Relaxed structures: Fm-3m TiN(100) on R-3m GaGeTe(0001)

5 cells of TiN(100) on 3 of GaGeTe(0001), with [001] along [1-210]; the film is strained by −0.5% and −4.2% in the plane and +1.0% along its normal. The learned potential PET-MAD placed the film on the substrate, for up to three pairs of terminations. DFT then relaxed up to 6 Å on each side of the interface, with the rest of the substrate held and the rest of the film rigid, and the same atoms of each slab alone.

The interface (12 Ga, 12 Ge, 30 N, 12 Te and 30 Ti atoms), relaxed in r2SCAN+rVV10:
96
Lattice="4.0539 0 0 -2.0269 10.5322 0 0 0 48" pbc="T T F"
Te 0.008 0.002 7.062
Te 2.035 3.513 7.062
Te 0.008 7.024 7.062
Ga 2.033 1.173 8.319
Ga 0.007 4.684 8.319
Ga 2.033 8.194 8.319
Ge 2.028 1.17 10.742
Ge 0.001 4.681 10.742
Ge 2.028 8.192 10.742
Ge 0 2.341 11.554
Ge 2.027 5.851 11.554
Ge 0 9.362 11.554
Ga 0 2.341 13.978
Ga 2.027 5.851 13.978
Ga 0 9.362 13.978
Te 0 0 15.238
Te 2.027 3.511 15.238
Te 0 7.021 15.238
Te 0 2.341 18.804
Te 2.027 5.851 18.804
Te 0 9.362 18.804
Ga 0 0 20.064
Ga 2.027 3.511 20.064
Ga 0 7.021 20.064
Ge 0 0 22.488
Ge 2.027 3.511 22.488
Ge 0 7.021 22.488
Ge 2.027 1.166 23.292
Ge -0.001 4.689 23.296
Ge 2.026 8.189 23.282
Ga 2.031 1.169 25.73
Ga 0 4.701 25.733
Ga 2.02 8.194 25.709
Te 0.002 2.368 26.991
Te 2.021 5.881 27.02
Te -0.01 9.329 27.008
N -0.036 6.068 30.143
N 1.991 8.189 30.145
N -0.039 1.851 30.22
N 1.989 3.951 30.155
Ti 1.991 6.066 30.24
N -0.037 10.304 30.197
Ti 1.988 1.861 30.33
Ti -0.038 3.951 30.3
Ti -0.036 8.195 30.272
Ti 1.99 10.29 30.322
N 1.989 1.86 32.33
N -0.038 3.971 32.313
Ti 1.989 3.977 32.339
Ti -0.037 6.079 32.318
N 1.99 6.074 32.295
N -0.037 8.176 32.3
Ti 1.99 8.168 32.328
N 1.989 10.281 32.323
Ti -0.038 1.859 32.365
Ti -0.038 10.28 32.358
Ti 1.99 1.861 34.431
Ti -0.037 3.968 34.422
Ti 1.989 6.072 34.411
Ti -0.038 8.177 34.415
Ti 1.99 10.285 34.428
N -0.038 1.861 34.499
N 1.99 3.969 34.486
N -0.037 6.073 34.478
N 1.99 8.177 34.481
N -0.037 10.283 34.495
Ti -0.037 1.861 36.62
N 1.99 1.86 36.588
N -0.036 3.966 36.588
Ti 1.99 3.967 36.62
Ti -0.037 6.074 36.62
N 1.99 6.073 36.588
N -0.036 8.179 36.588
Ti 1.99 8.18 36.62
Ti -0.037 10.286 36.62
N 1.99 10.286 36.588
N -0.038 1.858 38.735
Ti 1.988 1.858 38.712
Ti -0.039 3.964 38.712
N 1.989 3.964 38.735
N -0.038 6.071 38.735
Ti 1.988 6.071 38.712
Ti -0.039 8.177 38.712
N 1.989 8.177 38.735
N -0.038 10.284 38.735
Ti 1.988 10.283 38.712
Ti -0.038 1.857 40.74
Ti 1.989 3.964 40.74
Ti -0.038 6.07 40.74
Ti 1.989 8.177 40.74
Ti -0.038 10.283 40.74
N 1.99 1.861 40.952
N -0.037 3.967 40.952
N 1.99 6.073 40.952
N -0.037 8.18 40.952
N 1.99 10.286 40.952

The strained slab of Fm-3m TiN(100) alone (30 N and 30 Ti atoms), relaxed in r2SCAN+rVV10:
60
Lattice="4.0539 0 0 -2.0269 10.5322 0 0 0 24" pbc="T T F"
N -0.037 1.861 6.593
N 1.99 3.967 6.594
N -0.037 6.074 6.593
N 1.99 8.18 6.594
N -0.037 10.287 6.594
Ti 1.99 1.861 6.78
Ti -0.037 3.967 6.78
Ti 1.99 6.074 6.78
Ti -0.037 8.18 6.78
Ti 1.99 10.287 6.78
Ti -0.037 1.861 8.812
N 1.99 1.861 8.779
N -0.037 3.967 8.779
Ti 1.99 3.967 8.812
Ti -0.037 6.074 8.812
N 1.99 6.074 8.779
N -0.037 8.18 8.78
Ti 1.99 8.18 8.812
Ti -0.037 10.287 8.812
N 1.99 10.287 8.779
Ti 1.99 1.861 10.883
Ti -0.037 3.967 10.883
Ti 1.99 6.074 10.883
Ti -0.037 8.18 10.884
Ti 1.99 10.287 10.884
N -0.037 1.861 10.951
N 1.99 3.967 10.951
N -0.037 6.074 10.951
N 1.99 8.18 10.951
N -0.037 10.287 10.951
Ti -0.037 1.861 13.086
N 1.991 1.861 13.053
N -0.036 3.967 13.053
Ti 1.99 3.968 13.086
Ti -0.037 6.074 13.086
N 1.991 6.074 13.053
N -0.036 8.18 13.053
Ti 1.99 8.181 13.086
Ti -0.037 10.287 13.086
N 1.991 10.286 13.053
N -0.038 1.859 15.201
Ti 1.988 1.859 15.178
Ti -0.039 3.965 15.178
N 1.989 3.965 15.201
N -0.038 6.072 15.201
Ti 1.988 6.071 15.178
Ti -0.039 8.178 15.178
N 1.989 8.178 15.201
N -0.038 10.284 15.201
Ti 1.988 10.284 15.178
Ti -0.038 1.858 17.205
Ti 1.989 3.965 17.205
Ti -0.038 6.071 17.205
Ti 1.989 8.178 17.205
Ti -0.038 10.284 17.205
N 1.99 1.861 17.417
N -0.037 3.968 17.417
N 1.99 6.074 17.417
N -0.037 8.181 17.417
N 1.99 10.287 17.417
